Relaxed surfaces of Zr3Ta2Ga3 (P63/mcm)

Miller indices refer to the conventional cell with roughly a = 8.0 Å, c = 5.5 Å. A slab's termination, or an adsorbate's site, needn't be the most stable one. Unless it was free, the lattice is the bulk crystal's, which may come from another functional.

A (10-10) slab with Ga2Zr2 beyond the crystal's formula (Ga14Ta8Zr14), relaxed in r2SCAN+rVV10:
36
Lattice="5.4599 0 0 0 7.9326 0 0 0 28.7397" pbc="T T F"
Ga 1.365 3.139 7.46
Ga 4.095 4.794 7.46
Zr 4.095 1.931 7.59
Zr 1.365 6.002 7.59
Zr 1.365 0.992 9.179
Zr 4.095 6.941 9.179
Ta 0 3.966 9.729
Ta 2.73 3.966 9.729
Ga 4.095 1.558 10.242
Ga 1.365 6.374 10.242
Ga 1.365 2.401 11.627
Ga 4.095 5.532 11.627
Ta 0 0 12.091
Ta 2.73 0 12.091
Zr 4.095 2.968 12.661
Zr 1.365 4.965 12.661
Ga 4.095 0.809 14.37
Zr 1.365 2.008 14.37
Zr 4.095 5.925 14.37
Ga 1.365 7.124 14.37
Zr 4.095 2.968 16.078
Zr 1.365 4.965 16.078
Ta 0 0 16.649
Ta 2.73 0 16.649
Ga 1.365 2.401 17.113
Ga 4.095 5.532 17.113
Ga 4.095 1.558 18.498
Ga 1.365 6.374 18.498
Ta 0 3.966 19.011
Ta 2.73 3.966 19.011
Zr 1.365 0.992 19.561
Zr 4.095 6.941 19.561
Zr 4.095 1.931 21.149
Zr 1.365 6.002 21.149
Ga 1.365 3.139 21.28
Ga 4.095 4.794 21.28

A (10-10) slab with Ga12Zr4 beyond the crystal's formula (Ga24Ta8Zr16), relaxed in r2SCAN+rVV10:
48
Lattice="5.4599 0 0 0 15.8652 0 0 0 25.288" pbc="T T F"
Ga 0.02 8.139 8.548
Ga 2.712 8.138 8.548
Ga 2.744 15.611 8.627
Ga 5.45 15.612 8.627
Ga 1.366 10.573 8.675
Ga 4.097 13.183 8.877
Ga 1.367 2.933 9.145
Ga 4.093 4.908 9.106
Zr 1.364 5.682 9.103
Zr 4.097 2.18 9.224
Zr 4.096 10.481 9.231
Zr 1.367 13.266 9.318
Zr 4.097 6.946 10.863
Zr 1.367 0.948 10.975
Zr 1.367 9.039 11.053
Zr 4.097 14.819 11.148
Ta 0 3.963 11.468
Ta 2.73 3.962 11.469
Ta 2.735 11.897 11.591
Ta 5.455 11.898 11.591
Ga 1.367 6.393 11.752
Ga 4.097 9.49 11.806
Ga 4.098 1.572 11.918
Ga 1.367 14.266 11.963
Ga 4.093 5.566 13.325
Ga 1.362 2.395 13.37
Ga 1.363 10.341 13.482
Ga 4.093 13.438 13.536
Ta 0.005 7.934 13.697
Ta 2.725 7.935 13.697
Ta 0 0.003 13.82
Ta 2.73 0.005 13.819
Zr 1.363 5.012 14.14
Zr 4.093 10.792 14.235
Zr 4.093 3.018 14.313
Zr 1.363 12.885 14.425
Zr 4.093 6.565 15.97
Ga 4.093 1.033 16.143
Zr 1.363 1.787 16.064
Zr 1.364 9.351 16.057
Zr 4.096 14.15 16.185
Ga 1.367 14.923 16.182
Ga 1.363 6.648 16.411
Ga 4.094 9.259 16.613
Ga 0.01 4.22 16.661
Ga 2.716 4.22 16.661
Ga 2.748 11.694 16.74
Ga 5.44 11.692 16.74

A (10-10) slab with Ga10Zr6 beyond the crystal's formula (Ga22Ta8Zr18), relaxed in r2SCAN+rVV10:
48
Lattice="7.9326 0 0 0 10.9199 0 0 0 25.288" pbc="T T F"
Zr 7.437 1.16 7.955
Ga 0.779 9.576 8.027
Ga 0.755 3.514 8.304
Ga 7.339 7.464 8.411
Ga 3.076 9.223 9.147
Zr 2.225 1.111 9.173
Ga 4.954 1.615 9.166
Ga 3.199 3.901 9.185
Zr 6.061 4.282 9.155
Zr 1.912 6.592 9.175
Ga 4.782 7.057 9.188
Zr 5.833 9.763 9.239
Zr 6.966 1.404 10.994
Zr 1.083 4.045 11.031
Zr 0.956 9.522 10.963
Zr 6.849 6.865 11.072
Ta 3.972 5.466 11.374
Ta 3.942 10.915 11.384
Ta 4.004 2.723 11.535
Ta 3.921 8.191 11.556
Ga 1.598 1.298 11.909
Ga 6.421 4.135 11.857
Ga 1.512 6.773 11.875
Ga 6.35 9.636 11.925
Ga 5.549 1.284 13.363
Ga 2.454 4.146 13.413
Ga 5.478 6.785 13.431
Ga 2.368 9.622 13.379
Ta 0.046 2.729 13.732
Ta 7.895 8.197 13.753
Ta 0.025 0.005 13.904
Ta 7.927 5.454 13.914
Zr 5.05 4.055 14.216
Zr 3.01 1.398 14.325
Zr 2.883 6.875 14.257
Zr 4.933 9.515 14.294
Zr 6.066 1.157 16.049
Ga 0.891 1.697 16.141
Ga 7.117 3.863 16.1
Zr 2.054 4.327 16.113
Zr 5.838 6.638 16.133
Ga 0.767 7.019 16.103
Ga 6.945 9.305 16.122
Zr 1.741 9.809 16.115
Ga 4.56 3.456 16.877
Ga 3.212 7.406 16.984
Ga 3.187 1.344 17.261
Zr 4.461 9.76 17.333

A (10-10) slab with Ga2Zr6 beyond the crystal's formula (Ga26Ta16Zr30), relaxed in r2SCAN+rVV10:
72
Lattice="7.9326 0 0 0 10.9199 0 0 0 28.7397" pbc="T T F"
Zr 3.319 9.555 7.105
Ga 4.717 1.259 7.418
Ga 4.717 6.931 7.418
Ga 3.131 4.093 7.466
Zr 1.851 1.438 7.585
Zr 5.935 4.094 7.597
Zr 1.852 6.752 7.585
Zr 6.113 9.556 7.613
Zr 1.075 9.554 9.123
Zr 6.936 1.387 9.2
Zr 0.989 4.094 9.182
Zr 6.935 6.803 9.202
Ta 3.985 2.726 9.717
Ta 3.986 5.463 9.714
Ta 3.978 8.213 9.714
Ta 3.978 10.897 9.715
Ga 6.374 4.094 10.241
Ga 1.571 1.363 10.253
Ga 1.574 6.826 10.252
Ga 6.408 9.556 10.258
Ga 5.533 1.369 11.633
Ga 2.4 4.096 11.618
Ga 5.533 6.82 11.634
Ga 2.399 9.555 11.628
Ta 0.004 0.004 12.098
Ta 0 2.732 12.093
Ta 0.001 5.458 12.089
Ta 0.005 8.186 12.092
Zr 2.974 1.363 12.664
Zr 4.962 4.094 12.659
Zr 2.974 6.828 12.666
Zr 4.961 9.556 12.658
Ga 0.814 1.369 14.373
Zr 5.93 1.364 14.373
Zr 2.007 4.095 14.364
Ga 7.122 4.098 14.371
Ga 0.811 6.822 14.369
Zr 5.925 6.825 14.376
Zr 2.002 9.556 14.367
Ga 7.118 9.551 14.367
Zr 2.972 1.364 16.081
Zr 4.959 4.092 16.074
Zr 2.971 6.826 16.081
Zr 4.958 9.557 16.076
Ta 7.928 2.734 16.647
Ta 0 8.188 16.647
Ta 7.928 10.916 16.642
Ta 7.932 5.462 16.651
Ga 5.533 1.365 17.112
Ga 2.4 4.1 17.106
Ga 5.532 6.824 17.122
Ga 2.4 9.551 17.107
Ga 1.524 1.364 18.482
Ga 6.359 4.094 18.487
Ga 1.558 6.826 18.499
Ga 6.361 9.557 18.486
Ta 3.955 0.023 19.025
Ta 3.954 2.707 19.026
Ta 3.947 5.457 19.026
Ta 3.947 8.194 19.023
Zr 0.998 4.117 19.538
Zr 0.997 9.533 19.539
Zr 6.857 1.366 19.617
Zr 6.944 6.826 19.558
Zr 1.82 1.364 21.127
Zr 1.998 6.826 21.143
Zr 6.081 4.168 21.155
Zr 6.081 9.482 21.154
Ga 3.216 3.988 21.322
Ga 4.802 6.827 21.274
Ga 3.216 9.661 21.321
Zr 4.613 1.365 21.635

A (10-10) slab with Ga4Zr4 beyond the crystal's formula (Ga10Ta4Zr10), relaxed in r2SCAN+rVV10:
24
Lattice="5.4599 0 0 0 7.9326 0 0 0 25.288" pbc="T T F"
Zr 3.569 7.557 8.116
Ga 0.782 0.605 8.18
Zr 4.089 2.233 9.247
Ga 1.347 3.081 9.161
Ga 4.048 5.004 9.157
Zr 1.338 5.882 9.219
Zr 1.468 0.96 10.93
Zr 4.093 6.963 11.032
Ta 5.439 3.971 11.434
Ta 2.714 3.936 11.485
Ga 1.367 6.376 11.919
Ga 4.177 1.58 11.952
Ga 1.283 2.386 13.336
Ga 4.093 5.523 13.369
Ta 2.746 0.03 13.803
Ta 0.021 7.927 13.854
Zr 1.367 4.935 14.256
Zr 3.992 3.007 14.358
Zr 1.37 1.733 16.041
Ga 4.112 0.885 16.127
Zr 4.122 6.017 16.069
Ga 1.412 6.895 16.131
Ga 4.678 3.362 17.108
Zr 1.891 4.342 17.172

A (10-10) slab with Ga2Ta2Zr4 beyond the crystal's formula (Ga26Ta18Zr28), relaxed in r2SCAN+rVV10:
72
Lattice="7.9326 0 0 0 10.9199 0 0 0 28.7397" pbc="T T F"
Ga 4.708 1.204 7.419
Ga 4.708 6.985 7.42
Ta 3.377 9.552 7.387
Ga 3.097 4.095 7.453
Zr 1.858 1.372 7.566
Zr 5.903 4.095 7.595
Zr 1.857 6.819 7.566
Zr 6.102 9.555 7.594
Zr 1.073 9.555 9.119
Zr 6.934 1.383 9.193
Zr 0.978 4.095 9.167
Zr 6.932 6.808 9.198
Ta 3.988 2.73 9.695
Ta 3.99 5.459 9.695
Ta 3.976 8.21 9.747
Ta 3.974 10.899 9.746
Ga 1.568 1.37 10.243
Ga 6.373 4.093 10.235
Ga 1.572 6.819 10.243
Ga 6.41 9.557 10.263
Ga 5.536 1.38 11.629
Ga 2.402 4.096 11.606
Ga 5.535 6.81 11.637
Ga 2.385 9.555 11.639
Ta 0.001 0.005 12.105
Ta 0.002 2.733 12.089
Ta 0.003 5.458 12.085
Ta 0.002 8.184 12.099
Zr 2.974 1.368 12.658
Zr 4.963 4.094 12.654
Zr 2.972 6.823 12.664
Zr 4.958 9.555 12.66
Ga 0.818 1.372 14.37
Zr 5.933 1.366 14.367
Zr 2.008 4.097 14.358
Ga 7.122 4.101 14.37
Ga 0.81 6.819 14.37
Zr 5.924 6.823 14.381
Ga 7.115 9.547 14.37
Zr 2 9.554 14.373
Zr 2.974 1.364 16.08
Zr 4.961 4.097 16.076
Zr 2.97 6.826 16.085
Zr 4.959 9.552 16.082
Ta 7.93 2.735 16.641
Ta 7.931 10.915 16.634
Ta 7.93 5.462 16.655
Ta 7.931 8.187 16.651
Ga 5.547 1.365 17.101
Ga 2.398 4.11 17.103
Ga 5.531 6.824 17.134
Ga 2.396 9.54 17.11
Ga 1.523 1.363 18.477
Ga 6.36 4.101 18.496
Ga 1.559 6.827 18.504
Ga 6.364 9.55 18.496
Ta 3.959 0.02 18.993
Ta 3.957 2.71 18.993
Ta 3.943 5.461 19.045
Ta 3.945 8.19 19.045
Zr 1 4.112 19.541
Zr 0.999 9.537 19.546
Zr 6.86 1.365 19.621
Zr 6.954 6.825 19.573
Zr 1.831 1.364 21.146
Zr 2.029 6.824 21.145
Zr 6.076 4.101 21.173
Zr 6.075 9.548 21.174
Ga 3.225 3.935 21.32
Ga 4.836 6.825 21.286
Ga 3.224 9.716 21.321
Ta 4.555 1.368 21.352

A (10-10) slab with Ga6Zr10 beyond the crystal's formula (Ga12Ta4Zr16), relaxed in r2SCAN+rVV10:
32
Lattice="5.4599 0 0 0 7.9326 0 0 0 27.3245" pbc="T T F"
Ga 4.095 1.54 7.433
Ga 1.365 6.392 7.433
Zr 0 3.966 7.834
Zr 2.73 3.966 7.834
Zr 1.365 0.998 8.47
Zr 4.095 6.934 8.47
Zr 4.095 1.925 10.217
Ga 1.365 3.142 10.235
Ga 4.095 4.791 10.235
Zr 1.365 6.008 10.217
Zr 1.365 0.994 11.952
Zr 4.095 6.938 11.952
Ta 0 3.966 12.516
Ta 2.73 3.966 12.516
Ga 4.095 1.573 12.948
Ga 1.365 6.359 12.948
Ga 1.365 2.393 14.376
Ga 4.095 5.54 14.376
Ta 0 0 14.808
Ta 2.73 0 14.808
Zr 4.095 2.972 15.373
Zr 1.365 4.961 15.373
Ga 4.095 0.825 17.09
Zr 1.365 2.041 17.108
Zr 4.095 5.891 17.108
Ga 1.365 7.108 17.09
Zr 4.095 2.968 18.855
Zr 1.365 4.964 18.855
Zr 0 0 19.491
Zr 2.73 0 19.491
Ga 1.365 2.426 19.892
Ga 4.095 5.507 19.892

A (10-10) slab with Zr4 beyond the crystal's formula (Ga12Ta8Zr16), relaxed in r2SCAN+rVV10:
36
Lattice="5.4599 0 0 0 7.9326 0 0 0 28.7397" pbc="T T F"
Zr 1.365 3.304 7.125
Ga 4.095 4.635 7.381
Zr 4.095 1.69 7.577
Zr 1.365 6.076 7.608
Zr 1.365 1.077 9.112
Zr 4.095 6.941 9.212
Ta 0.019 3.993 9.698
Ta 2.711 3.993 9.698
Ga 4.095 1.592 10.265
Ga 1.365 6.413 10.25
Ga 1.365 2.4 11.616
Ga 4.095 5.536 11.633
Ta 2.732 0.009 12.1
Ta 5.458 0.009 12.1
Zr 1.365 4.965 12.642
Zr 4.095 2.983 12.671
Ga 4.095 0.815 14.371
Zr 1.365 2.001 14.361
Zr 4.095 5.932 14.379
Ga 1.365 7.117 14.369
Zr 4.095 2.968 16.098
Zr 1.365 4.949 16.068
Ta 0.002 7.924 16.64
Ta 2.728 7.924 16.64
Ga 1.365 2.396 17.106
Ga 4.095 5.533 17.124
Ga 4.095 1.52 18.49
Ga 1.365 6.341 18.475
Ta 2.749 3.94 19.042
Ta 5.441 3.94 19.042
Zr 1.365 0.992 19.528
Zr 4.095 6.856 19.628
Zr 4.095 1.856 21.132
Zr 1.365 6.243 21.163
Ga 1.365 3.298 21.359
Zr 4.095 4.628 21.615

A (10-10) slab with Ga4Ta2Zr2 beyond the crystal's formula (Ga28Ta18Zr26), relaxed in r2SCAN+rVV10:
72
Lattice="5.4599 0 0 0 15.8652 0 0 0 28.7397" pbc="T T F"
Ga 1.365 11.081 7.418
Ga 4.095 12.759 7.416
Ga 1.365 3.1 7.473
Ga 4.095 4.796 7.45
Zr 4.095 1.95 7.584
Zr 1.365 5.969 7.579
Zr 4.095 9.895 7.579
Ta 1.365 13.772 7.844
Zr 1.365 0.921 9.152
Zr 4.095 6.945 9.169
Zr 1.365 8.937 9.166
Zr 4.095 14.846 9.192
Ta 2.732 3.96 9.725
Ta 5.458 3.96 9.725
Ta 0.007 11.926 9.724
Ta 2.723 11.926 9.724
Ga 4.095 1.545 10.233
Ga 1.365 6.374 10.223
Ga 4.095 9.498 10.224
Ga 1.365 14.308 10.339
Ga 1.365 2.389 11.606
Ga 4.095 5.527 11.618
Ga 1.365 10.333 11.618
Ga 4.095 13.464 11.648
Ta 2.734 0.008 12.111
Ta 5.456 0.008 12.111
Ta 0 7.928 12.07
Ta 2.73 7.928 12.07
Zr 1.365 4.96 12.643
Zr 4.095 10.89 12.639
Zr 4.095 2.961 12.659
Zr 1.365 12.876 12.712
Ga 4.095 0.813 14.389
Zr 1.365 2.013 14.372
Zr 4.095 5.919 14.368
Ga 1.365 7.119 14.35
Ga 4.095 8.732 14.352
Zr 1.365 9.932 14.355
Zr 4.095 13.866 14.384
Ga 1.365 15.065 14.388
Zr 4.095 10.921 16.028
Zr 4.095 2.973 16.097
Zr 1.365 4.971 16.081
Zr 1.365 12.908 16.1
Ta 0.004 7.924 16.629
Ta 2.726 7.924 16.629
Ta 0 0.005 16.67
Ta 2.73 0.005 16.67
Ga 1.365 2.406 17.122
Ga 4.095 5.544 17.134
Ga 1.365 10.334 17.092
Ga 4.095 13.465 17.122
Ga 4.095 9.49 18.401
Ga 4.095 1.559 18.517
Ga 1.365 6.388 18.506
Ga 1.365 14.3 18.515
Ta 0.002 3.973 19.015
Ta 2.728 3.973 19.015
Ta 2.737 11.871 19.016
Ta 5.453 11.871 19.016
Zr 1.365 8.952 19.548
Zr 1.365 0.988 19.57
Zr 4.095 7.011 19.587
Zr 4.095 14.861 19.574
Ta 4.095 10.026 20.896
Zr 4.095 1.964 21.161
Zr 1.365 5.982 21.156
Zr 1.365 13.903 21.161
Ga 1.365 3.137 21.289
Ga 4.095 4.833 21.267
Ga 1.365 11.039 21.324
Ga 4.095 12.716 21.322

A (10-10) slab with Ga4Zr8 beyond the crystal's formula (Ga10Ta4Zr14), relaxed in r2SCAN+rVV10:
28
Lattice="5.4599 0 0 0 7.9326 0 0 0 25.3215" pbc="T T F"
Zr 4.095 2.904 7.66
Zr 1.365 5.028 7.66
Zr 0 0 7.952
Zr 2.73 0 7.952
Ga 1.365 2.436 8.379
Ga 4.095 5.497 8.379
Ga 4.095 1.534 10.002
Ga 1.365 6.399 10.002
Ta 0 3.966 10.322
Ta 2.73 3.966 10.322
Zr 1.365 1.033 10.933
Zr 4.095 6.9 10.933
Zr 4.095 1.994 12.661
Ga 1.365 3.169 12.661
Ga 4.095 4.764 12.661
Zr 1.365 5.938 12.661
Zr 1.365 1.033 14.389
Zr 4.095 6.9 14.389
Ta 0 3.966 15
Ta 2.73 3.966 15
Ga 4.095 1.534 15.319
Ga 1.365 6.399 15.319
Ga 1.365 2.436 16.942
Ga 4.095 5.497 16.942
Zr 0 0 17.37
Zr 2.73 0 17.37
Zr 4.095 2.904 17.661
Zr 1.365 5.028 17.661
